Relaxed structures: amorphous SiO2/HfO2 with an oxide layer of 75% Nb and 25% V

Each slab has the added oxide between SiO2 below and HfO2 above. Learned potentials melted, quenched and relaxed it. DFT then relaxed only its middle, for up to 12 steps.

A slab (Hf24Nb6O116Si24V2), relaxed in r2SCAN:
172
Lattice="10.5 0 0 0 10.5 0 0 0 30" pbc="T T F"
O 0.84 8.941 5.273
O 9.098 7.178 5.515
O 3.725 9.862 5.536
O 5.346 7.885 5.592
O 6.382 10.398 5.726
O 1.665 0.791 5.839
O 8.989 4.465 5.777
O 8.192 1.866 5.932
O 2.261 3.598 6.004
O 4.191 5.452 5.968
O 6.791 5.821 5.992
Si 2.143 9.735 5.977
Si 9.937 8.491 6.052
O 8.937 9.77 6.141
Si 5.168 9.394 6.16
Si 8.383 5.905 6.262
Si 7.77 0.373 6.44
Si 5.375 6.476 6.39
Si 1.586 2.216 6.602
Si 9.028 3.075 6.629
O 0.037 2.566 6.808
Si 2.922 4.879 6.796
O 1.899 6.135 7.035
O 2.336 8.826 7.338
O 10.449 7.977 7.506
Si 1.474 7.513 7.815
O 5.347 9.317 7.788
O 8.534 5.994 7.887
O 7.542 0.557 8.036
O 2.355 1.893 7.988
O 5.153 6.781 7.987
O 8.458 3.424 8.127
O 3.437 4.273 8.227
Si 5.214 8.133 8.903
Si 2.932 2.97 9.042
Si 8.52 4.809 8.997
O 1.575 7.189 9.394
Si 7.382 10.275 9.489
O 6.588 8.811 9.665
O 9.844 4.797 9.905
O 8.93 10.013 9.852
O 3.99 2.162 9.998
O 1.68 3.338 9.996
O 7.252 5.094 9.962
O 4.1 8.013 10.006
O 6.828 0.862 10.588
O 0.596 9.14 10.778
O 0.104 1.326 10.9
Si 1.174 7.647 10.895
Si 10.013 10.303 10.991
O 3.581 10.238 11.222
Si 1.101 2.556 11.298
Si 3.757 1.343 11.412
Si 10.07 5.06 11.489
Si 3.772 8.661 11.457
Si 7.15 4.869 11.57
O 0.302 6.494 11.62
O 6.734 3.336 11.735
Si 6.587 1.747 11.937
O 2.438 7.861 11.897
O 2.381 1.911 12.06
O 0.368 3.775 12.109
O 8.623 5.141 12.213
O 6.11 5.911 12.23
O 5.041 1.523 12.37
O 9.347 10.072 12.44
O 4.889 8.279 12.534
O 7.62 1.375 13.13
Si 5.787 7.137 13.233
O 3.65 4.411 13.324
Si 8.909 0.549 13.655
O 7.12 7.948 13.654
O 10.248 1.364 14.073
O 10.129 7.821 14.297
V 2.663 4.495 14.55
O 1.788 6.046 14.498
O 5.04 6.598 14.58
O 1.796 2.951 14.658
O 2.132 9.418 14.931
O 8.472 10.059 14.885
Nb 8.432 8.167 14.995
Nb 1.33 7.783 15.163
O 7.918 6.085 15.283
Nb 0.411 2.253 15.706
O 8.894 2.369 15.778
O 3.535 4.723 16.041
Nb 4.517 6.359 16.388
O 3.23 7.74 16.474
O 3.944 0.81 16.838
O 0.986 0.865 16.848
O 6.646 1.479 16.817
O 0.387 3.786 16.828
O 0.689 8.032 16.847
O 8.44 7.958 16.841
Hf 2.698 9.86 16.897
O 5.996 7.452 17.023
O 5.858 4.942 17.141
Nb 7.691 6.084 17.073
V 7.948 2.51 17.152
O 8.225 4.258 17.396
Hf 5.262 0.931 18.313
O 9.076 1.952 18.395
O 9.432 6.218 18.443
O 4.158 9.424 18.46
O 4.24 2.979 18.611
O 4.262 6.176 18.628
Hf 0.353 4.484 18.745
O 1.66 9.701 18.721
O 1.481 6.156 18.755
O 9.612 9.665 18.803
O 6.639 9.792 18.83
O 6.649 2.754 18.88
Hf 0.216 7.92 18.944
O 1.333 2.655 18.985
O 6.826 6.205 19.041
Hf 0.3 0.827 19.097
Nb 5.487 4.399 19.086
Hf 5.6 8.004 19.081
O 4.094 0.939 20.098
Hf 2.919 2.703 20.239
O 9.372 4.267 20.153
Hf 2.9 6.215 20.242
Hf 8.111 2.538 20.323
Hf 8.326 6.088 20.336
Hf 3.027 9.672 20.291
Hf 8.133 9.735 20.261
O 4.173 4.514 20.521
O 9.361 7.817 20.464
O 4.139 7.933 20.533
O 9.449 0.966 20.61
O 1.574 7.953 20.634
O 1.645 0.846 20.735
O 6.821 4.394 20.722
O 1.639 4.487 20.681
O 6.861 8.02 20.736
O 6.918 0.929 20.795
O 2.764 2.678 22.398
O 8.012 2.689 22.39
O 2.765 6.183 22.396
O 8.015 6.175 22.389
O 2.762 9.68 22.397
O 8.01 9.676 22.389
O 0.238 2.682 22.584
O 5.486 2.682 22.584
O 0.241 6.183 22.589
O 5.489 6.18 22.582
O 0.235 9.682 22.584
O 5.484 9.682 22.585
Hf 1.355 0.931 22.88
Hf 6.601 0.931 22.872
Hf 1.358 4.431 22.88
Hf 6.609 4.431 22.875
Hf 1.357 7.932 22.882
Hf 6.604 7.931 22.872
Hf 4.023 2.679 23.98
Hf 9.27 2.681 23.974
Hf 4.026 6.179 23.978
Hf 9.27 6.179 23.976
Hf 4.02 9.679 23.981
Hf 9.268 9.679 23.973
O 7.978 0.932 24.338
O 2.734 4.433 24.35
O 7.98 7.928 24.341
O 2.729 0.93 24.352
O 5.171 0.931 24.404
O 10.418 0.931 24.402
O 5.176 4.43 24.402
O 7.981 4.433 24.351
O 10.423 4.429 24.404
O 2.732 7.932 24.353
O 5.174 7.929 24.401
O 10.42 7.932 24.405

A slab (Hf24Nb6O116Si24V2), relaxed in r2SCAN:
172
Lattice="10.5 0 0 0 10.5 0 0 0 30" pbc="T T F"
O 9.739 0.756 5.303
O 1.187 9.284 5.433
O 9.006 8.667 5.631
O 8.738 3.546 5.73
O 8.251 6.157 5.715
Si 10.173 9.781 5.89
O 3.973 8.956 6.032
O 6.047 0.08 6.148
O 2.245 6.961 6.09
Si 9.345 2.083 6.214
O 5.645 2.652 6.24
O 3.972 4.904 6.239
O 6.487 8.022 6.301
Si 2.411 8.58 6.305
Si 8.047 7.609 6.428
Si 8.325 4.835 6.652
Si 5.438 9.182 6.708
O 3.032 2.526 6.758
O 0.265 2.458 6.88
Si 4.377 3.445 6.872
Si 6.451 1.424 6.952
Si 2.793 5.747 7.019
O 8.058 1.578 7.074
Si 1.647 2.975 7.513
O 1.712 4.614 7.49
O 6.914 4.845 7.499
O 10.213 9.863 7.511
O 9.506 5.06 7.764
O 2.159 9.079 7.841
O 8.411 7.379 8.037
O 3.34 6.514 8.331
O 4.755 3.789 8.432
O 0.404 7.352 8.434
O 5.422 9.258 8.351
O 5.941 1.275 8.485
Si 0.667 8.96 8.454
Si 9.608 6.411 8.663
O 1.731 2.239 8.942
Si 6.05 4.673 8.88
Si 6.178 10.366 9.304
O 5.627 6.168 9.358
O 7.864 10.229 9.457
Si 9.402 0.142 9.594
Si 4.126 6.655 9.725
O 9.931 1.573 9.798
O 0.026 9.501 9.862
O 6.799 4.018 10.158
O 9.642 6.078 10.196
O 3.96 8.163 10.235
Si 0.981 2.471 10.447
O 5.561 10.17 10.768
O 2.306 3.433 10.861
O 10.347 3.649 10.903
O 3.54 5.728 10.895
Si 10.262 5.181 11.392
Si 4.436 9.15 11.426
O 1.273 1.298 11.591
Si 6.381 4.014 11.746
Si 2.587 4.73 11.702
O 5.236 2.867 11.942
O 3.163 10.013 11.884
O 1.221 5.576 12.014
O 5.811 5.409 12.309
O 9.244 5.705 12.528
Si 2.316 0.651 12.649
O 5.028 8.254 12.616
O 7.662 3.597 12.684
O 3.258 4.224 13.104
Si 4.308 2.969 13.273
O 3.379 1.656 13.378
Hf 5.079 6.668 13.76
Nb 8.322 4.891 13.928
O 1.487 10.476 13.886
O 5.305 3.322 14.516
O 7.096 6.082 14.461
O 3.231 6.342 14.465
O 10.088 4.782 14.826
O 10.406 1.795 14.92
Si 0.882 0.529 15.278
Hf 1.631 5.651 15.362
O 5.468 7.815 15.385
O 7.934 3.49 15.487
O 0.625 7.264 15.767
Nb 9.797 3.127 16.137
O 10.491 9.935 16.085
O 1.3 3.606 16.232
O 2.09 1.076 16.269
Nb 6.1 3.418 16.335
O 8.448 7.728 16.273
O 3.937 3.414 16.555
O 5.949 1.635 16.795
O 6.068 5.294 16.858
Nb 6.5 7.657 16.86
Nb 10.073 8.269 16.979
V 2.629 2.615 17.089
O 2.35 5.816 17.208
O 9.39 1.947 17.418
O 6.443 9.384 17.407
O 9.434 4.727 17.547
O 3.759 1.61 18.348
O 5.221 7.253 18.337
O 6.672 3.472 18.388
O 0.208 6.964 18.441
Hf 5.677 0.482 18.475
O 8.845 9.02 18.483
O 2.163 3.433 18.605
O 7.796 6.656 18.589
O 0.873 9.401 18.601
O 4.136 9.617 18.823
O 0.832 1.373 18.853
Hf 9.526 0.426 18.983
Hf 6.095 5.406 19.043
Nb 2.223 5.485 19.002
V 9.32 5.576 18.987
O 7.586 0.897 19.079
O 4.116 4.885 19.092
Hf 2.438 0.175 19.218
O 0.429 4.827 19.691
O 8.427 4.557 20.04
O 2.545 7.07 20.003
O 5.564 1.648 20.24
Hf 7.414 2.646 20.194
Hf 4.08 3.038 20.218
Hf 4.537 8.123 20.168
Hf 7.815 8.146 20.209
Hf 0.614 8.17 20.223
Hf 0.878 2.831 20.276
O 9.442 2.082 20.373
O 6.098 9.427 20.542
O 6.131 6.868 20.588
O 9.441 6.987 20.574
O 2.552 1.677 20.666
O 5.904 4.135 20.749
O 9.556 9.644 20.732
O 2.463 4.293 20.83
O 2.344 9.45 20.774
O 0.687 3.122 22.368
O 4.212 3.123 22.37
O 7.7 3.12 22.374
O 0.702 8.373 22.366
O 4.222 8.374 22.363
O 7.712 8.371 22.369
O 0.703 0.4 22.559
O 4.207 0.401 22.557
O 7.706 0.401 22.566
O 0.704 5.648 22.566
O 4.21 5.649 22.567
O 7.706 5.651 22.572
Hf 2.456 9.791 22.843
Hf 5.958 9.787 22.847
Hf 9.454 9.786 22.85
Hf 2.454 4.542 22.851
Hf 5.957 4.536 22.86
Hf 9.452 4.535 22.857
Hf 0.699 1.873 23.951
Hf 4.204 1.872 23.952
Hf 7.702 1.873 23.959
Hf 0.708 7.125 23.952
Hf 4.213 7.127 23.951
Hf 7.71 7.127 23.958
O 2.446 3.172 24.318
O 5.951 3.17 24.336
O 9.445 3.17 24.335
O 2.463 8.425 24.315
O 5.963 8.423 24.327
O 9.458 8.422 24.329
O 2.453 0.732 24.369
O 5.949 0.727 24.375
O 9.454 0.727 24.377
O 2.459 5.985 24.375
O 5.957 5.981 24.383
O 9.461 5.98 24.381

A slab (Hf24Nb6O116Si24V2), relaxed in r2SCAN:
172
Lattice="10.5 0 0 0 10.5 0 0 0 30" pbc="T T F"
O 0.157 7.94 5.421
O 8.508 2.124 5.453
O 2.84 7.321 5.503
O 8 7.351 5.464
O 0.565 1.267 5.608
O 2.162 9.77 5.617
O 5.884 2.443 5.693
O 5.411 6.386 5.668
O 3.276 1.653 5.824
O 7.429 4.682 5.822
O 9.048 9.944 5.819
Si 1.643 8.293 6
Si 9.534 1 6.086
Si 7.337 3.072 6.127
Si 6.974 6.236 6.14
Si 9.2 8.319 6.07
Si 1.981 0.748 6.233
Si 3.934 6.487 6.363
Si 4.66 1.943 6.643
O 3.195 5.057 6.588
O 4.979 0.571 7.458
O 1.437 8.235 7.597
O 9.583 1.3 7.69
O 7.467 2.858 7.735
O 4.41 3.12 7.732
O 7.012 6.582 7.741
O 9.196 7.953 7.673
O 4.149 7.168 7.804
O 1.915 0.639 7.878
Si 3.121 4.091 7.876
O 1.792 3.168 8.008
O 7.395 0.229 8.305
Si 8.22 1.629 8.493
Si 5.835 0.018 8.711
Si 8.152 7.243 8.701
Si 1.863 1.843 8.97
Si 1.437 7.92 9.146
O 5.409 9.019 9.088
Si 4.359 7.812 9.249
O 3.319 4.829 9.304
O 1.011 6.354 9.276
O 8.892 6.007 9.431
O 0.422 1.49 9.608
O 2.9 8.292 9.746
O 10.392 4.012 9.861
O 5.516 0.989 9.981
O 8.541 2.152 10.008
O 7.792 8.201 9.964
Si 10.306 5.593 10.056
O 0.43 8.773 10.061
O 4.82 6.692 10.328
O 2.662 1.829 10.396
Si 10.065 2.555 10.436
Si 3.846 5.433 10.702
O 7.539 10.491 11.23
Si 6.187 0.847 11.444
Si 7.925 8.926 11.421
O 4.696 4.33 11.525
O 10.465 5.9 11.639
O 2.63 5.845 11.675
Si 0.48 9.062 11.664
Si 1.714 1.5 11.764
O 0.312 2.398 11.878
O 1.245 10.451 11.924
O 6.565 2.291 12.083
O 9.414 8.959 12.067
O 5.245 0.065 12.507
Si 1.299 6.315 12.477
O 1.29 7.939 12.527
O 6.858 8.385 12.519
V 5.785 3.715 12.742
O 2.693 1.874 12.977
O 6.884 4.776 13.123
O 1.286 5.609 13.933
Nb 6.016 9.46 13.918
O 4.967 3.287 14.283
O 9.841 3.418 14.46
O 7.628 9.914 14.628
Hf 3.443 1.79 14.773
O 5.183 8.04 14.782
O 5.053 0.407 15.143
Nb 0.627 4.508 15.369
O 2.22 0.315 15.482
O 2.151 3.288 15.539
Si 9.047 2.651 15.705
O 9.704 5.975 15.707
O 9.462 1.118 15.787
O 7.447 2.859 15.823
O 6.909 5.588 16.02
O 2.33 7.847 16.009
Hf 5.813 3.941 16.12
O 4.076 5.258 16.14
Hf 4.249 7.266 16.329
O 8.093 7.952 16.449
Hf 8.632 9.933 16.377
V 8.343 6.321 16.632
O 4.283 2.322 16.674
O 9.878 3.553 16.8
Nb 2.09 9.526 16.756
O 4 9.423 17.13
O 0.103 9.487 17.128
O 1.241 4.981 17.21
O 7.133 0.119 17.347
Hf 5.24 0.509 17.276
Hf 3.043 4.053 17.519
O 5.278 7.126 17.95
O 5.292 3.996 18.116
O 8.596 5.91 18.331
O 1.913 0.004 18.6
O 1.791 2.774 18.625
O 1.691 7.913 18.714
O 8.979 2.543 18.817
Hf 0.007 3.839 18.765
O 9.098 8.576 18.915
O 5.353 1.568 19.073
O 3.022 5.35 19.102
Nb 0.358 9.217 19.139
O 5.355 9.396 19.361
Hf 5.402 7.326 19.863
Nb 5.5 3.7 20.008
O 0.11 5.512 19.952
O 6.031 5.46 20.118
Hf 8.955 6.943 20.074
Hf 1.903 1.433 20.166
Hf 1.952 6.548 20.19
O 0.062 0.271 20.263
Hf 8.855 1.521 20.419
Nb 5.405 0.273 20.511
O 7.294 0.36 20.695
O 0.228 2.734 20.705
O 7.113 2.945 20.724
O 3.818 3.138 20.671
O 3.624 7.612 20.748
O 7.226 7.746 20.703
O 0.204 7.942 20.724
O 3.547 0.57 20.854
O 1.926 4.345 22.359
O 8.925 4.346 22.354
O 5.423 4.352 22.357
O 1.927 9.593 22.358
O 5.424 9.601 22.355
O 8.921 9.597 22.355
O 5.423 1.824 22.549
O 8.924 7.069 22.546
O 1.924 1.816 22.551
O 8.925 1.819 22.551
O 1.924 7.066 22.552
O 5.424 7.074 22.555
Hf 0.175 2.933 22.84
Hf 3.673 2.937 22.84
Hf 7.175 2.937 22.838
Hf 0.175 8.182 22.837
Hf 3.672 8.185 22.842
Hf 7.175 8.188 22.838
Hf 1.923 0.347 23.942
Hf 8.922 0.348 23.94
Hf 5.423 0.351 23.939
Hf 1.923 5.597 23.944
Hf 5.423 5.6 23.943
Hf 8.923 5.599 23.938
O 0.174 4.303 24.312
O 3.675 4.304 24.315
O 7.174 4.305 24.312
O 0.172 9.553 24.309
O 3.675 9.555 24.316
O 7.174 9.555 24.313
O 0.174 1.494 24.37
O 3.673 1.496 24.366
O 7.173 1.498 24.364
O 0.171 6.745 24.367
O 3.672 6.746 24.37
O 7.177 6.747 24.365

A slab (Hf24Nb6O116Si24V2), relaxed in r2SCAN:
172
Lattice="10.5 0 0 0 10.5 0 0 0 30" pbc="T T F"
O 2.934 7.616 5.112
O 2.021 5.082 5.266
O 2.283 10.496 5.48
O 10.009 3.853 5.631
O 4.697 5.555 5.67
Si 3.159 6.142 5.796
O 1.854 2.555 5.886
O 7.084 4.106 5.887
Si 2.674 8.983 5.994
Si 1.091 3.98 6.064
O 6.705 0.15 6.245
O 9.384 10.019 6.441
Si 2.622 1.268 6.464
O 4.266 1.364 6.452
Si 8.585 3.684 6.477
Si 6.032 5.204 6.56
O 4.204 9.258 6.571
O 8.49 2.088 6.821
O 6.965 6.523 6.814
O 1.292 8.655 6.826
Si 5.177 0.056 6.851
Si 8.154 0.487 6.972
O 9.471 7.399 7.044
Si 10.236 8.835 7.237
O 2.877 6.383 7.383
O 1.141 4.42 7.63
O 8.774 4.814 7.658
Si 8.352 6.4 7.676
O 2.164 1.002 8.024
O 5.543 4.683 8.034
Si 2.068 5.465 8.447
O 5.476 10.496 8.414
O 8.065 0.122 8.55
O 10.206 9.215 8.817
O 3.226 4.612 9.214
O 8.012 6.673 9.206
O 1.301 6.564 9.367
Si 4.812 4.723 9.473
Si 2.269 1.137 9.646
Si 8.981 9.899 9.654
Si 5.145 0.292 9.941
O 3.827 1.213 10.032
O 1.526 2.385 10.338
O 5.375 3.495 10.335
O 5.104 6.03 10.405
O 1.631 10.346 10.374
O 8.225 8.791 10.566
O 9.61 0.417 10.73
O 6.314 1.114 10.704
Si 8.375 7.183 10.68
O 4.895 9.407 10.737
Si 0.885 6.285 10.919
O 1.321 4.774 11.029
O 9.823 6.63 11.114
Si 6.082 2.555 11.418
Si 0.456 10.45 11.498
Si 1.135 3.313 11.616
O 7.301 6.606 11.737
O 10.026 3.311 11.877
Si 5.718 6.321 11.872
O 7.441 3.149 11.994
O 1.783 6.947 12.096
O 0.321 8.996 12.202
Si 4.513 9.058 12.261
O 4.99 7.569 12.574
O 2.947 9.228 12.565
O 0.754 0.894 12.727
O 5.134 2.34 12.738
O 5.473 5.112 12.93
Si 1.636 8.338 12.879
O 1.907 3.17 13.025
Nb 8.811 3.601 13.275
O 5.236 10.083 13.301
O 9.054 5.298 13.937
Nb 4.834 1.178 14.191
Hf 1.164 1.858 14.36
Si 5.723 4.619 14.437
O 9.722 2.542 14.476
O 1.547 8.242 14.495
O 3.112 1.107 14.661
O 7.118 3.84 14.66
O 4.474 3.772 15.061
O 6.024 5.919 15.442
O 0.792 0.207 15.702
O 5.859 0.978 15.709
Nb 8.208 5.493 15.831
O 1.598 3.193 16.005
O 3.424 6.401 15.956
O 8.269 7.194 16.041
V 1.26 9.13 16.009
O 10.124 5.083 16.387
Nb 3.328 4.061 16.622
O 5.13 8.64 16.72
Nb 4.892 6.817 16.829
O 0.043 8.238 16.803
O 2.498 9.014 17.15
O 9.408 2.246 17.262
Nb 0.18 3.385 17.405
Hf 5.735 0 17.453
O 3.62 2.635 17.632
O 7.691 4.978 17.605
Hf 0.331 6.476 17.721
O 4.596 5.049 17.805
O 2.035 5.062 17.805
O 7.193 9.474 18.206
O 6.72 1.642 18.343
O 4.035 0.285 18.468
O 10.223 4.745 18.896
O 1.153 2.712 18.961
O 4.311 7.213 19.02
O 9.469 7.023 19.127
O 1.642 7.202 19.109
Hf 3.023 9.032 19.239
O 9.138 0.26 19.46
V 7.93 1.594 19.494
Hf 3.058 1.815 19.505
Hf 8.146 5.244 19.545
Hf 3.273 5.485 19.52
O 7.029 6.997 19.628
Hf 8.279 8.727 19.61
O 1.767 0.021 19.656
O 8.612 3.166 19.728
O 3.974 3.722 20.084
O 4.737 9.396 20.356
Hf 0.184 3.56 20.749
Hf 0.498 7.038 20.841
O 10.095 8.799 20.779
O 7.078 1.163 20.899
O 1.745 5.206 20.919
Hf 5.533 7.582 20.852
Hf 0.154 0.258 20.952
O 1.647 1.995 21.13
O 6.917 4.63 21.12
O 4.19 1.569 21.216
O 2.388 8.289 21.157
O 7.147 9.07 21.238
O 9.543 5.354 21.266
O 9.688 1.924 21.548
O 4.321 5.92 21.633
Hf 5.257 3.704 21.878
Hf 5.4 0.108 21.996
O 6.801 6.981 22.448
O 1.284 10.346 22.649
O 4.811 8.538 22.651
O 0.92 3.702 22.775
O 1.138 6.962 22.789
O 9.295 10.321 22.773
Hf 2.496 1.71 22.911
O 6.169 2.28 22.85
Hf 8.135 5.39 23.029
O 9.181 7.18 23.027
Hf 8.101 1.567 23.064
O 3.544 3.528 23.064
Hf 2.438 5.322 23.089
Hf 2.727 8.746 23.098
O 3.723 0.17 23.336
O 8.79 3.486 23.268
Hf 7.797 8.689 23.434
O 6.794 10.483 23.432
O 6.226 4.902 23.809
Hf 5.352 6.766 23.888
O 3.357 6.913 24.149
Hf 0.103 10.419 24.362
Hf 10.427 3.534 24.469
Hf 0.041 7.072 24.488
O 1.315 1.751 24.574
O 1.396 8.798 24.728
O 9.311 1.569 24.756
O 1.307 5.177 24.797
O 9.331 5.36 24.809
O 6.628 7.893 24.839
O 9.369 8.83 24.913

A slab (Hf24Nb6O116Si24V2), relaxed in r2SCAN:
172
Lattice="10.5 0 0 0 10.5 0 0 0 30" pbc="T T F"
O 0.076 7.246 5.169
O 2.615 6.814 5.345
O 3.907 4.44 5.75
O 7.717 6.801 5.698
O 5.443 2.107 5.836
O 1.752 9.341 5.811
O 6.523 4.466 5.887
Si 1.427 7.761 5.921
O 3.986 0.092 5.995
O 5.176 6.732 5.987
Si 9.23 7.217 6.098
Si 3.738 6.014 6.178
O 6.92 10.473 6.181
Si 5.208 3.607 6.313
O 9.103 8.836 6.284
Si 5.449 0.635 6.515
Si 6.545 5.991 6.454
Si 2.524 10.424 6.743
O 1.488 1.186 6.969
Si 8.323 10.082 6.952
O 9.539 5.99 7.142
O 9.348 0.839 7.154
O 10.342 3.313 7.183
O 1.266 7.563 7.537
Si 0.108 1.765 7.663
O 3.376 6.123 7.762
O 5.057 3.62 7.929
Si 10.142 4.735 7.963
O 5.37 0.556 8.134
O 6.45 5.825 8.105
O 2.964 9.984 8.261
O 7.96 9.428 8.378
Si 2.001 6.512 8.534
O 1.083 5.178 8.573
Si 5.653 4.68 8.992
Si 4.172 0.146 9.14
O 0.258 1.781 9.266
O 9.197 4.619 9.288
O 2.335 7.155 9.924
O 3.686 1.41 9.988
O 6.634 3.833 9.971
O 4.497 5.201 10.018
Si 8.026 9.238 10.003
O 4.758 9.571 10.127
O 9.519 8.751 10.528
O 7.64 0.185 10.634
O 6.876 8.229 10.647
Si 0.336 2.204 10.832
Si 9.617 4.837 10.848
O 0.347 3.804 11.091
O 10.113 6.322 11.214
Si 5.435 8.713 11.276
O 1.601 1.502 11.521
Si 3.193 1.754 11.491
Si 2.722 7.171 11.484
O 9.522 1.688 11.565
Si 6.895 3.844 11.572
Si 4.166 4.738 11.556
O 3.531 3.289 11.689
O 4.245 7.689 11.652
Si 10.293 7.85 11.681
O 8.33 4.556 11.798
Si 8.076 1.108 11.879
O 1.409 8.005 12.03
O 7.008 2.307 12.114
O 2.959 5.689 12.105
O 5.65 4.644 12.276
O 3.922 0.9 12.623
O 5.643 9.487 12.679
O 9.587 8.263 13.093
O 8.283 0.219 13.218
Si 4.503 10.244 13.58
O 3.296 9.372 14.172
O 1.968 2.36 14.349
Nb 9.136 9.55 14.426
O 0.407 10.397 14.641
O 5.375 0.327 14.83
O 9.805 2.497 14.899
O 7.542 8.934 15.186
V 0.923 1.692 15.316
O 7.181 4.036 15.288
O 2.454 7.095 15.267
Hf 1.864 9.062 15.521
O 8.583 0.558 15.9
O 10.325 8.188 15.883
Nb 8.325 2.602 16.059
O 5.039 6.111 16.063
Nb 6.657 10.436 16.148
O 2.235 0.388 16.294
V 6.588 5.354 16.277
O 7.931 6.403 16.372
O 6.679 1.788 16.731
Nb 3.212 6.566 16.837
O 1.056 2.469 16.871
O 2.087 5.206 17.231
Nb 9.366 7.421 17.371
O 2.564 8.355 17.463
O 5.82 9.589 17.505
O 8.993 3.364 17.574
O 8.476 8.896 17.738
Hf 2.656 1.656 17.818
O 6.39 4.663 17.791
O 3.861 3.233 17.856
O 3.611 0.196 18.791
O 0.087 7.757 18.819
O 3.734 6.149 18.864
O 8.453 6.174 18.95
Nb 5.474 3.409 19.09
O 7.818 0.424 19.245
Hf 2.463 4.473 19.192
O 0.528 10.429 19.233
O 5.63 1.645 19.37
Hf 9.139 4.246 19.425
O 0.505 5.07 19.353
O 1.826 2.501 19.531
Hf 2.337 9.332 19.523
Hf 5.673 10.004 19.531
Hf 9.155 9.442 19.677
O 7.147 8.546 19.993
O 7.233 3.542 20.07
O 4.334 8.598 20.096
O 4.277 3.992 20.291
O 9.578 2.624 20.515
Hf 0.458 6.637 20.75
Hf 0.674 1.32 20.783
Hf 7.641 1.609 20.812
Hf 3.99 6.753 20.79
Hf 7.673 6.83 20.792
O 2.075 7.82 20.771
O 2.312 5.398 21.145
O 5.859 6.02 21.141
O 9.431 7.989 21.083
O 2.185 0.058 21.216
O 9.349 0.25 21.286
O 6.125 0.254 21.334
O 9.257 5.384 21.272
O 0.61 1.422 22.932
O 4.101 1.422 22.932
O 7.607 1.418 22.93
O 0.613 6.67 22.913
O 4.096 6.67 22.915
O 7.607 6.664 22.911
O 0.608 4.14 23.125
O 4.108 4.141 23.125
O 7.608 4.135 23.116
O 0.611 9.394 23.115
O 4.107 9.395 23.115
O 7.609 9.39 23.109
Hf 2.358 0.013 23.413
Hf 5.859 0.008 23.407
Hf 9.36 0.007 23.408
Hf 2.358 5.257 23.404
Hf 5.859 5.252 23.399
Hf 9.358 5.251 23.399
Hf 0.608 2.671 24.52
Hf 4.108 2.671 24.519
Hf 7.608 2.668 24.515
Hf 0.61 7.918 24.5
Hf 4.107 7.919 24.5
Hf 7.609 7.916 24.495
O 2.357 1.375 24.895
O 5.859 1.372 24.885
O 9.358 1.37 24.887
O 2.358 3.82 24.938
O 5.861 3.817 24.938
O 9.355 3.816 24.937
O 2.357 6.625 24.878
O 5.857 6.623 24.866
O 9.36 6.62 24.867
O 2.359 9.067 24.932
O 5.861 9.063 24.927
O 9.357 9.061 24.925
